Relaxed structures: NiGe on ZnTe(110)

The contact is strained to fit the semiconductor's face, in one or more orientations, and the learned potential PET-MAD chose the terminations. DFT then relaxed each cell, with the semiconductor's middle held.

A periodic cell with two interfaces (Ge25Ni30Te26Zn25), relaxed in r2SCAN:
106
Lattice="0 6.1147 0 -8.6474 0 0 -1.5598 2.0417 41.5839" pbc="T T T"
Te -6.486 1.529 1.081
Te -2.162 1.529 1.081
Zn -8.647 6.115 1.081
Zn -4.324 6.115 1.081
Zn -6.486 3.057 3.243
Zn -2.162 3.057 3.243
Te -8.647 4.586 3.243
Te -4.324 4.586 3.243
Te -6.486 1.529 5.405
Te -2.162 1.529 5.405
Zn -8.647 6.115 5.405
Zn -4.324 6.115 5.405
Zn -6.486 3.09 7.525
Zn -2.161 3.053 7.574
Te -8.658 4.598 7.586
Te -4.312 4.593 7.576
Te -6.472 1.511 9.636
Zn -4.288 6.126 9.745
Zn -8.669 6.168 9.739
Te -2.171 1.568 9.772
Zn -6.489 3.263 11.548
Te -8.687 4.617 11.933
Zn -2.212 3.087 11.954
Te -4.329 4.692 11.955
Te -6.408 1.793 13.825
Te -2.12 1.849 14.371
Zn -4.747 5.548 14.52
Ge -8.155 4.383 14.738
Ni -4.46 1.766 15.544
Ni -8.353 2.121 15.522
Ni -6.045 3.711 15.579
Ni -6.937 6.118 15.585
Ni -1.512 3.902 15.786
Ni -2.799 6.031 15.901
Ge -3.801 3.973 16.501
Ge -9.181 6.044 16.598
Ge -6.384 1.804 16.938
Ge -6.412 5.001 17.643
Ge -3.729 1.057 17.715
Ge -9.223 2.899 17.68
Ni -2.761 3.041 18.599
Ni -1.485 6.972 18.594
Ni -4.219 5.031 18.677
Ni -7.116 2.997 18.782
Ni -8.594 4.996 18.765
Ni -5.796 6.964 19.009
Ge -8.059 1.021 19.807
Ge -4.888 2.981 19.773
Ge -2.134 5.041 19.845
Ge -2.077 1.878 20.701
Ge -7.937 3.921 20.828
Ge -4.84 5.874 20.876
Ni -7.107 6.007 21.681
Ni -4.214 1.948 21.822
Ni -1.487 3.915 21.816
Ni -5.757 3.897 21.854
Ni -8.612 1.934 22.001
Ni -2.757 6.041 21.988
Ge -6.339 1.792 22.874
Ge -9.206 5.893 22.879
Ge -3.6 3.984 23.029
Ge -9.517 3.029 23.95
Ge -6.406 4.987 23.869
Ge -3.656 7.049 23.945
Ni -7.252 2.872 24.753
Ni -1.446 6.989 24.895
Ni -8.57 5.018 24.984
Ni -5.773 6.982 25.039
Ni -4.28 5.015 25.127
Ni -2.941 2.877 25.174
Ge -5.185 2.991 26.042
Ge -2.072 4.939 26.05
Ge -7.951 7.038 26.092
Ge -7.869 3.801 26.815
Ge -1.996 1.815 27.159
Ge -5.292 5.997 27.218
Ni -4.277 1.907 27.905
Ni -3.035 5.885 27.95
Ni -8.454 1.996 28.133
Ni -1.277 4.031 28.12
Ni -7.523 5.742 28.082
Ni -5.919 3.785 28.181
Zn -6.3 1.44 29.227
Zn -9.636 6.315 29.188
Te -3.586 3.873 29.397
Te -7.943 3.849 29.852
Zn -3.736 5.122 31.815
Te -5.873 6.702 31.794
Te -1.589 6.669 31.819
Zn -8.049 5.284 32.179
Zn -5.84 2.033 34.001
Zn -1.587 2.069 34.018
Te -3.728 3.596 33.991
Te -8.031 3.523 34.085
Zn -8.045 5.099 36.179
Zn -3.722 5.099 36.179
Te -5.883 6.628 36.179
Te -1.56 6.628 36.179
Zn -5.883 2.042 38.341
Zn -1.56 2.042 38.341
Te -8.045 3.57 38.341
Te -3.722 3.57 38.341
Zn -8.045 5.099 40.503
Zn -3.722 5.099 40.503
Te -5.883 6.628 40.503
Te -1.56 6.628 40.503

A periodic cell with two interfaces (Ge32Ni37Te36Zn35), relaxed in r2SCAN:
140
Lattice="0 6.1147 0 -12.9711 0 0 -3.6723 -0.0173 37.4018" pbc="T T T"
Zn -12.971 0 1.081
Zn -8.647 0 1.081
Zn -4.324 0 1.081
Te -10.809 1.529 1.081
Te -6.486 1.529 1.081
Te -2.162 1.529 1.081
Zn -10.809 3.057 3.243
Zn -6.486 3.057 3.243
Zn -2.162 3.057 3.243
Te -12.971 4.586 3.243
Te -8.647 4.586 3.243
Te -4.324 4.586 3.243
Zn -12.971 0 5.405
Zn -8.647 0 5.405
Zn -4.324 0 5.405
Te -10.809 1.529 5.405
Te -6.486 1.529 5.405
Te -2.162 1.529 5.405
Zn -10.835 3.103 7.497
Te -8.618 4.522 7.461
Zn -6.418 3.042 7.587
Zn -2.203 3.036 7.611
Te -13.004 4.573 7.556
Te -4.316 4.636 7.657
Zn -8.542 0.11 9.401
Te -10.779 1.516 9.569
Zn -12.967 0.034 9.653
Te -2.159 1.532 9.834
Te -6.462 1.597 9.827
Zn -4.356 6.079 9.946
Te -8.694 4.783 11.598
Zn -10.587 2.953 11.737
Te -13.141 4.819 11.993
Zn -7.462 2.471 12.227
Te -4.029 4.53 12.179
Zn -1.774 2.461 12.336
Ni -12.264 2.891 13.399
Ni -2.15 6.011 13.431
Ni -8.652 0.287 13.477
Ni -5.368 2.83 13.534
Ni -6.973 4.626 13.579
Ge -6.362 0.76 13.834
Ge -12.875 0.701 13.891
Ge -10.302 1.693 13.977
Ge -3.654 1.469 14.161
Ni -4.592 5.312 14.605
Ni -7.882 2.386 14.742
Ni -1.466 2.256 14.76
Ni -11.128 5.429 14.801
Ge -8.868 4.651 15.06
Ge -2.326 4.531 15.246
Ge -12.626 3.707 15.55
Ge -6.048 3.701 15.598
Ni -10.307 3.016 15.951
Ni -13.525 5.984 16.029
Ni -7.037 6.018 15.999
Ni -3.77 2.898 16.091
Ge -4.678 0.549 16.61
Ge -11.177 0.725 16.61
Ge -8.466 1.61 16.875
Ge -1.965 1.512 16.963
Ni -9.374 5.39 17.339
Ni -12.598 2.327 17.529
Ni -6.139 2.272 17.471
Ni -2.833 5.301 17.539
Ge -13.495 4.603 17.989
Ge -7.093 4.661 18.002
Ge -10.73 3.702 18.25
Ge -4.317 3.649 18.316
Ni -11.669 6.026 18.84
Ni -8.416 2.92 18.9
Ni -2.006 2.928 18.87
Ni -5.225 5.967 18.857
Ge -9.322 0.614 19.336
Ge -2.912 0.626 19.425
Ge -6.616 1.545 19.748
Ge -13.124 1.569 19.732
Ni -10.792 2.292 20.167
Ni -14.072 5.345 20.176
Ni -4.315 2.284 20.274
Ni -7.516 5.385 20.319
Ge -11.716 4.589 20.735
Ge -5.203 4.575 20.81
Ge -2.464 3.649 21.139
Ge -8.993 3.694 21.125
Ni -9.881 5.987 21.521
Ni -13.091 2.947 21.717
Ni -6.691 2.928 21.688
Ni -3.335 5.971 21.681
Ge -14.003 0.635 22.134
Ge -7.643 0.623 22.361
Ge -11.32 1.474 22.398
Ge -4.831 1.478 22.49
Ni -12.159 5.384 22.937
Ni -5.745 5.361 22.912
Ni -2.534 2.275 23.042
Ni -9.037 2.42 23.095
Ge -3.475 4.519 23.594
Ge -9.879 4.836 23.651
Ni -11.412 3.159 23.932
Ge -13.687 3.771 23.889
Ge -7.294 3.882 23.87
Ni -5.176 3.084 24.066
Ni -14.64 5.863 24.169
Ni -8.054 6.019 24.668
Zn -12.33 6.01 25.311
Te -10.076 1.578 25.438
Te -5.906 1.293 25.631
Te -14.524 1.724 25.624
Zn -3.669 5.998 25.7
Te -7.989 4.703 27.433
Te -12.268 4.622 27.637
Zn -5.989 3.002 27.694
Zn -10.049 3.121 27.665
Te -3.742 4.48 27.824
Zn -14.449 3.19 27.922
Zn -8.009 6.024 29.749
Zn -12.262 -0.01 29.826
Te -10.125 1.537 29.803
Zn -3.723 0.014 29.869
Te -14.467 1.466 29.88
Te -5.886 1.503 29.87
Zn -14.482 3.04 31.997
Zn -10.158 3.04 31.997
Zn -5.834 3.04 31.997
Te -12.32 4.569 31.997
Te -7.996 4.569 31.997
Te -3.672 4.569 31.997
Te -14.482 1.511 34.159
Te -10.158 1.511 34.159
Te -5.834 1.511 34.159
Zn -12.32 6.097 34.159
Zn -7.996 6.097 34.159
Zn -3.672 6.097 34.159
Zn -14.482 3.04 36.321
Zn -10.158 3.04 36.321
Zn -5.834 3.04 36.321
Te -12.32 4.569 36.321
Te -7.996 4.569 36.321
Te -3.672 4.569 36.321

A periodic cell with two interfaces (Ge41Ni48Te36Zn35), relaxed in r2SCAN:
160
Lattice="0 6.1147 0 -12.9711 0 0 3.8103 -0.0864 40.5022" pbc="T T T"
Zn -8.647 0 1.081
Zn -4.324 0 1.081
Zn 0 0 1.081
Te -10.809 1.529 1.081
Te -6.486 1.529 1.081
Te -2.162 1.529 1.081
Zn -10.809 3.057 3.243
Zn -6.486 3.057 3.243
Zn -2.162 3.057 3.243
Te -8.647 4.586 3.243
Te -4.324 4.586 3.243
Te 0 4.586 3.243
Zn -8.647 0 5.405
Zn -4.324 0 5.405
Zn 0 0 5.405
Te -10.809 1.529 5.405
Te -6.486 1.529 5.405
Te -2.162 1.529 5.405
Zn -2.153 3.095 7.524
Te -4.343 4.527 7.496
Te 0.034 4.541 7.509
Zn -10.755 3.023 7.609
Zn -6.525 3.013 7.62
Te -8.637 4.596 7.611
Zn -4.261 0.096 9.451
Zn -0.033 0.109 9.476
Te -2.158 1.634 9.702
Te -10.803 1.488 9.806
Te -6.445 1.48 9.813
Zn -8.625 6.048 9.867
Te -8.602 4.144 11.86
Te -4.126 4.935 11.857
Te -0.319 4.994 11.855
Zn -5.717 1.947 12.384
Zn -2.218 2.068 12.412
Ge -11.516 1.905 12.568
Ni -2.212 5.788 13.378
Ni -0.282 3.216 13.52
Ni -11.655 5.826 13.539
Ni -4.014 3.272 13.62
Ni -5.656 5.764 13.623
Ni -10.118 3.4 13.726
Ni -7.098 3.463 13.761
Ni -8.587 5.671 13.776
Ge -3.887 1.031 14.365
Ge -0.522 0.997 14.377
Ge -7.111 1.195 14.503
Ge -10.079 1.1 14.604
Ge -2.15 4.012 14.957
Ge 1.162 4.155 15.18
Ge -5.457 4.152 15.264
Ge -8.613 4.108 15.425
Ni -2.172 0.26 16.018
Ni 1.079 0.316 16.125
Ni -3.798 2.668 16.142
Ni -0.508 2.676 16.086
Ni -5.419 0.319 16.19
Ni -8.57 0.298 16.327
Ni -10.28 2.71 16.304
Ni -6.979 2.673 16.342
Ge -0.577 4.995 17.136
Ge -3.728 5.011 17.187
Ge -10.309 5.079 17.339
Ge -6.957 5.044 17.414
Ge -2.132 1.923 17.706
Ge 1.016 1.944 17.821
Ge -5.311 1.942 17.89
Ge -8.649 1.978 17.945
Ni -2.117 5.753 18.843
Ni -10.357 3.342 18.921
Ni -3.645 3.368 18.873
Ni -0.602 3.384 18.859
Ni -8.672 5.786 18.942
Ni -5.245 5.761 18.925
Ni 0.955 5.758 18.876
Ni -6.955 3.311 18.969
Ge -0.575 1.102 19.93
Ge -10.363 1.019 19.971
Ge -6.965 0.988 19.988
Ge -3.661 1.062 19.975
Ge -8.689 4.053 20.524
Ge -5.283 4.064 20.543
Ge 0.993 4.126 20.545
Ge -2.095 4.162 20.568
Ni -8.692 0.266 21.552
Ni -5.294 0.272 21.585
Ni -2.056 0.32 21.65
Ni 0.972 0.313 21.62
Ni -10.397 2.706 21.593
Ni -6.989 2.723 21.563
Ni -3.62 2.7 21.634
Ni -0.556 2.691 21.643
Ge -10.332 5.004 22.635
Ge -7.009 5.026 22.563
Ge -3.683 5.002 22.684
Ge -0.524 4.956 22.799
Ge -8.682 2.008 23.12
Ge -5.342 2.008 23.158
Ge 1.045 1.95 23.322
Ge -2.089 1.941 23.363
Ni -7.018 3.367 24.198
Ni -8.657 5.725 24.18
Ni -5.383 5.738 24.188
Ni -10.238 3.368 24.329
Ni -3.772 3.354 24.355
Ni -2.14 5.697 24.397
Ni 1.116 5.699 24.376
Ni -0.514 3.304 24.518
Ge -7.028 1.054 25.095
Ge -10.199 1.074 25.255
Ge -3.813 1.054 25.284
Ge -0.507 0.937 25.533
Ge -8.514 4.23 26.015
Ge -5.509 4.219 26.015
Ge -2.217 4.049 26.19
Ge 1.187 4.05 26.175
Ni -8.55 0.396 26.744
Ni -5.494 0.387 26.734
Ni -7.015 2.614 26.74
Ni -2.343 0.177 26.91
Ni 1.331 0.177 26.9
Ni -9.99 2.689 26.888
Ni -4.019 2.694 26.895
Ni -0.515 2.658 27.117
Zn -9.915 4.985 28.127
Zn -4.093 5 28.118
Zn -0.505 5.076 28.078
Te -7.013 1.033 28.625
Te -2.455 1.86 28.639
Te 1.424 1.859 28.634
Zn -6.998 2.924 30.623
Te -9.181 4.469 30.691
Te -4.815 4.472 30.688
Te -0.51 4.611 30.791
Zn -2.628 3.089 31.049
Zn 1.605 3.084 31.05
Te -6.998 1.464 32.886
Zn -9.11 5.994 32.883
Zn -4.887 5.994 32.882
Zn -0.513 -0.05 32.973
Te -2.701 1.392 33
Te 1.675 1.39 33.001
Zn -6.999 2.971 35.098
Zn -2.675 2.971 35.098
Zn 1.648 2.971 35.098
Te -9.161 4.5 35.098
Te -4.837 4.5 35.098
Te -0.513 4.5 35.098
Te -6.999 1.442 37.259
Te -2.675 1.442 37.259
Te 1.648 1.442 37.259
Zn -9.161 6.028 37.259
Zn -4.837 6.028 37.259
Zn -0.513 6.028 37.259
Zn -6.999 2.971 39.421
Zn -2.675 2.971 39.421
Zn 1.648 2.971 39.421
Te -9.161 4.5 39.421
Te -4.837 4.5 39.421
Te -0.513 4.5 39.421

A periodic cell with two interfaces (Ge48Ni48Te42Zn42), relaxed in r2SCAN:
180
Lattice="4.3237 6.1147 0 -8.6474 6.1147 0 -1.6305 0.9335 46.1318" pbc="T T T"
Te -2.162 1.529 1.081
Zn -8.647 6.115 1.081
Zn -4.324 6.115 1.081
Zn 0 6.115 1.081
Te -6.486 7.643 1.081
Te -2.162 7.643 1.081
Zn -2.162 3.057 3.243
Te -4.324 4.586 3.243
Te 0 4.586 3.243
Zn -6.486 9.172 3.243
Zn -2.162 9.172 3.243
Te -4.324 10.701 3.243
Te -2.162 1.529 5.405
Zn -8.647 6.115 5.405
Zn -4.324 6.115 5.405
Zn 0 6.115 5.405
Te -6.486 7.643 5.405
Te -2.162 7.643 5.405
Te -0.019 4.56 7.546
Zn -2.189 3.049 7.561
Te -4.341 4.595 7.597
Zn -6.48 9.182 7.557
Zn -2.171 9.167 7.575
Te -4.318 10.711 7.555
Zn -0.041 6.06 9.72
Zn -8.624 6.163 9.688
Te -2.179 7.607 9.727
Te 2.113 7.586 9.671
Te -6.474 7.696 9.741
Zn -4.36 6.113 9.783
Zn -2.312 2.97 11.841
Te -0.184 4.512 11.849
Zn -6.505 9.413 11.756
Te -4.234 10.734 11.82
Zn -2.18 9.085 11.894
Te -4.396 4.579 11.977
Te 1.928 7.201 13.681
Zn -8.482 6.202 13.946
Te -6.628 8.263 14.137
Te -2.387 7.756 14.306
Zn 0.094 5.225 14.465
Zn -4.099 5.41 14.47
Ni -4.765 7.516 15.793
Ni -1.929 5.615 15.869
Ni 0.919 3.445 15.98
Ge -3.196 3.677 16.023
Ge -6.128 5.622 16.024
Ni -1.241 9.443 16.011
Ge -0.402 1.589 16.194
Ni 1.607 7.563 16.164
Ni -4.072 11.588 16.251
Ge 2.273 5.27 16.657
Ge -3.543 9.384 16.723
Ge -0.621 7.336 16.837
Ge -0.404 4.668 17.442
Ge -3.303 6.686 17.514
Ge -6.104 8.723 17.492
Ge -4.987 4.23 18.184
Ge -2.105 2.257 18.309
Ni -5.541 6.53 18.336
Ni 0.257 2.501 18.405
Ni -2.65 4.539 18.355
Ge -7.857 6.319 18.373
Ni 0.956 6.434 18.405
Ni -2.019 8.508 18.406
Ni -4.859 10.556 18.443
Ni -3.945 2.708 19.827
Ni -6.79 4.725 19.845
Ni -0.374 4.695 19.829
Ni -1.05 0.681 19.856
Ni -3.249 6.714 19.874
Ni -6.119 8.734 19.855
Ge 1.973 4.909 19.952
Ge -0.916 6.965 19.953
Ge -3.793 8.995 19.98
Ge 0.263 2.516 20.73
Ge -2.632 4.541 20.704
Ge -5.507 6.569 20.701
Ge -2.396 1.837 21.438
Ge -5.263 3.866 21.433
Ge -8.144 5.894 21.435
Ge 0.222 5.512 22.139
Ge -2.671 7.546 22.158
Ge -5.543 9.581 22.15
Ni -1.09 3.668 22.315
Ni -3.973 5.692 22.321
Ni 2.554 5.752 22.254
Ni -6.855 7.73 22.322
Ni -0.336 7.795 22.263
Ni -3.206 9.833 22.278
Ni 1.278 3.941 23.733
Ni -1.601 5.993 23.724
Ni -4.487 8.032 23.731
Ni -2.369 1.854 23.787
Ni -5.249 3.891 23.779
Ni -8.122 5.931 23.793
Ge -0.034 2.094 23.905
Ge -2.913 4.143 23.895
Ge -5.789 6.175 23.896
Ge 2.579 5.78 24.614
Ge -0.309 7.826 24.619
Ge -3.191 9.86 24.627
Ge -0.067 5.108 25.326
Ge -2.945 7.146 25.345
Ge -5.827 9.185 25.338
Ge -1.78 2.692 26.068
Ge -4.645 4.715 26.082
Ge -7.55 6.767 26.115
Ni 0.558 2.933 26.21
Ni -2.322 4.978 26.184
Ni 1.231 6.936 26.21
Ni -5.204 7.006 26.158
Ni -1.653 8.988 26.212
Ni -4.526 11.024 26.227
Ni -0.771 1.21 27.646
Ni -3.535 3.151 27.615
Ni -6.435 5.215 27.649
Ni -0.053 5.149 27.66
Ni -2.913 7.189 27.702
Ni -5.795 9.218 27.673
Ge 2.292 5.394 27.789
Ge -0.591 7.441 27.771
Ge -3.437 9.48 27.821
Ge -5.148 7.067 28.494
Ge 0.574 2.986 28.578
Ge -2.298 5.009 28.55
Ge -7.829 6.407 29.21
Ge -4.824 4.343 29.271
Ge -2.068 2.38 29.522
Ge 0.582 6.098 29.93
Ni -0.048 8.31 29.885
Ge -5.147 10.016 29.945
Ni -5.72 12.349 29.896
Ni -2.764 10.385 30.029
Ni -0.667 4.221 30.107
Ni -3.656 6.22 30.144
Ge -2.318 8.073 30.132
Ni -6.522 8.179 30.054
Te -5.927 6.241 31.624
Zn -7.495 9.773 31.685
Zn -3.591 3.149 31.849
Te -2.033 5.293 31.95
Zn -3.688 10.17 32.211
Te -5.774 11.825 32.381
Zn -1.626 6.839 34.149
Zn -6.001 7.176 34.21
Te -3.701 8.534 34.237
Te -8.081 8.769 34.201
Te 0.445 8.466 34.335
Zn -1.553 1.142 34.465
Te -5.954 5.563 36.331
Zn -3.842 3.979 36.419
Zn 0.581 4.052 36.419
Te -1.656 5.462 36.404
Zn -3.754 10.1 36.399
Te -5.891 11.663 36.467
Zn -5.955 7.045 38.548
Zn -1.611 0.962 38.602
Zn -1.64 7.028 38.55
Te -8.098 8.6 38.561
Te -3.785 8.576 38.56
Te 0.517 8.567 38.575
Zn -3.792 3.991 40.727
Zn 0.531 3.991 40.727
Te -5.954 5.52 40.727
Te -1.631 5.52 40.727
Zn -3.792 10.106 40.727
Te -5.954 11.634 40.727
Zn -5.954 7.048 42.889
Zn -1.631 7.048 42.889
Zn 2.693 7.048 42.889
Te -8.116 8.577 42.889
Te -3.792 8.577 42.889
Te 0.531 8.577 42.889
Zn -3.792 3.991 45.051
Zn 0.531 3.991 45.051
Te -5.954 5.52 45.051
Te -1.631 5.52 45.051
Zn -3.792 10.106 45.051
Te -5.954 11.634 45.051
